Relaxed structures: P-3m1 TiTe2(0001) on Fm-3m PbSe(111)

8 cells of TiTe2(0001) on 6 of PbSe(111), with [11-20] along [11-2]; the film is strained by −0.5% and −0.5% in the plane and +0.7% along its normal. The learned potential PET-MAD placed the film on the substrate, for up to three pairs of terminations. DFT then relaxed up to 6 Å on each side of the interface, with the rest of the substrate held and the rest of the film rigid, and the same atoms of each slab alone.

The interface (42 Pb, 42 Se, 32 Te and 16 Ti atoms), relaxed in r2SCAN+rVV10:
132
Lattice="-6.5178 -3.763 0 6.5178 -11.2891 0 0 0 50.4" pbc="T T F"
Pb 2.068 -8.842 6.628
Pb -0.104 -5.079 6.628
Pb -2.277 -1.316 6.628
Se 4.255 -10.086 8.004
Se 2.083 -6.323 8.004
Se -0.09 -2.56 8.004
Se 2.237 -13.753 8.122
Se 0.064 -9.99 8.122
Se -2.109 -6.227 8.122
Pb 2.114 -11.316 9.802
Pb -0.058 -7.553 9.802
Pb -2.231 -3.79 9.802
Pb 4.334 -7.538 9.94
Pb 2.162 -3.776 9.94
Pb -0.011 -0.013 9.94
Se -0.051 -12.574 11.628
Se -2.224 -8.81 11.628
Se -4.397 -5.048 11.628
Se 4.399 -12.51 11.696
Se 2.226 -8.747 11.696
Se 0.054 -4.984 11.696
Pb 0 -10.035 13.438
Pb 4.345 -10.035 13.438
Pb -2.173 -6.272 13.438
Pb 2.173 -6.272 13.438
Pb -4.345 -2.509 13.438
Pb 0 -2.509 13.438
Se 2.173 -11.289 15.212
Se 0 -7.526 15.212
Se 4.345 -7.526 15.212
Se -2.173 -3.763 15.212
Se 2.173 -3.763 15.212
Se 0 0 15.212
Pb 0 -12.543 16.986
Pb -2.173 -8.78 16.986
Pb 2.173 -8.78 16.986
Pb -4.345 -5.017 16.986
Pb 0 -5.017 16.986
Pb -2.173 -1.254 16.986
Se 0 -10.035 18.76
Se 4.345 -10.035 18.76
Se -2.173 -6.272 18.76
Se 2.173 -6.272 18.76
Se -4.345 -2.509 18.76
Se 0 -2.509 18.76
Pb 2.173 -11.289 20.534
Pb 0 -7.526 20.534
Pb 4.345 -7.526 20.534
Pb -2.173 -3.763 20.534
Pb 2.173 -3.763 20.534
Pb 0 0 20.534
Se 0 -12.543 22.308
Se -2.173 -8.78 22.308
Se 2.173 -8.78 22.308
Se -4.345 -5.017 22.308
Se 0 -5.017 22.308
Se -2.173 -1.254 22.308
Pb 0 -10.035 24.082
Pb 4.345 -10.035 24.082
Pb -2.173 -6.272 24.082
Pb 2.173 -6.272 24.082
Pb -4.345 -2.509 24.082
Pb 0 -2.509 24.082
Se -2.165 -11.274 25.825
Se 2.141 -11.308 25.794
Se -0.029 -7.542 25.796
Se -2.216 -3.794 25.82
Se -4.316 -7.512 25.858
Se -6.48 -3.753 25.864
Pb -0.012 -12.531 27.554
Pb -2.158 -8.783 27.557
Pb -4.366 -5.033 27.555
Pb 4.398 -12.497 27.689
Pb 2.243 -8.746 27.688
Pb 0.073 -4.996 27.703
Se 2.115 -13.744 29.334
Se 4.338 -10.027 29.339
Se 2.206 -6.275 29.317
Se -2.094 -6.345 29.439
Se -0.055 -2.539 29.383
Se 0.042 -10.01 29.463
Pb -2.206 -3.756 30.654
Pb 2.274 -11.234 30.78
Pb 0.189 -7.483 30.809
Te 4.943 -11.262 33.722
Te -1.584 -11.242 33.696
Te 1.676 -9.355 33.733
Te 1.666 -5.584 33.748
Te 1.693 -13.162 33.754
Te -1.62 -7.472 33.787
Te -4.836 -5.593 33.756
Te -1.547 -3.726 33.873
Ti -0.51 -13.123 35.428
Ti -0.5 -9.39 35.441
Ti 2.776 -7.473 35.439
Ti 2.786 -11.269 35.455
Ti -3.77 -7.487 35.5
Ti -0.472 -5.646 35.514
Ti -3.759 -3.742 35.507
Ti -0.461 -1.817 35.501
Te 0.595 -11.26 37.134
Te 3.857 -9.372 37.135
Te -2.66 -9.387 37.157
Te 0.619 -7.532 37.161
Te -2.659 -5.623 37.196
Te -5.93 -3.697 37.181
Te 0.595 -3.729 37.197
Te -2.662 -1.834 37.175
Te 1.688 -13.142 40.421
Te -1.57 -11.26 40.421
Te 4.947 -11.26 40.421
Te 1.688 -9.379 40.421
Te -1.57 -7.497 40.421
Te -4.829 -5.615 40.421
Te 1.688 -5.615 40.421
Te -1.57 -3.734 40.421
Ti -0.484 -13.151 42.134
Ti 2.775 -11.269 42.134
Ti -0.484 -9.388 42.134
Ti -3.743 -7.506 42.134
Ti 2.775 -7.506 42.134
Ti -0.484 -5.625 42.134
Ti -3.743 -3.743 42.134
Ti -0.484 -1.862 42.134
Te 0.602 -11.26 43.854
Te -2.657 -9.379 43.854
Te 3.861 -9.379 43.854
Te 0.602 -7.497 43.854
Te -2.657 -5.615 43.854
Te -5.916 -3.734 43.854
Te 0.602 -3.734 43.854
Te -2.657 -1.852 43.854

The strained slab of P-3m1 TiTe2(0001) alone (32 Te and 16 Ti atoms), relaxed in r2SCAN+rVV10:
48
Lattice="-6.5178 -3.763 0 6.5178 -11.2891 0 0 0 24" pbc="T T F"
Te 1.684 -13.136 6.958
Te -1.576 -11.254 6.958
Te 4.944 -11.255 6.958
Te 1.684 -9.372 6.958
Te -1.575 -7.491 6.957
Te -4.833 -5.61 6.957
Te 1.683 -5.609 6.957
Te -1.575 -3.728 6.957
Ti -0.485 -13.139 8.675
Ti 2.772 -11.257 8.675
Ti -0.487 -9.374 8.676
Ti -3.745 -7.494 8.676
Ti 2.774 -7.495 8.676
Ti -0.485 -5.613 8.676
Ti -3.743 -3.733 8.675
Ti -0.486 -1.849 8.675
Te 0.604 -11.264 10.373
Te -2.655 -9.382 10.374
Te 3.862 -9.382 10.373
Te 0.603 -7.5 10.374
Te -2.655 -5.619 10.374
Te -5.914 -3.738 10.373
Te 0.605 -3.739 10.374
Te -2.655 -1.857 10.373
Te 1.69 -13.142 13.588
Te -1.569 -11.26 13.588
Te 4.948 -11.26 13.588
Te 1.69 -9.379 13.588
Te -1.569 -7.497 13.588
Te -4.828 -5.615 13.588
Te 1.69 -5.615 13.588
Te -1.569 -3.734 13.588
Ti -0.483 -13.151 15.3
Ti 2.776 -11.269 15.3
Ti -0.483 -9.388 15.3
Ti -3.742 -7.506 15.3
Ti 2.776 -7.506 15.3
Ti -0.483 -5.625 15.3
Ti -3.742 -3.743 15.3
Ti -0.483 -1.862 15.3
Te 0.603 -11.26 17.021
Te -2.656 -9.379 17.021
Te 3.862 -9.379 17.021
Te 0.603 -7.497 17.021
Te -2.656 -5.615 17.021
Te -5.915 -3.734 17.021
Te 0.603 -3.734 17.021
Te -2.656 -1.852 17.021
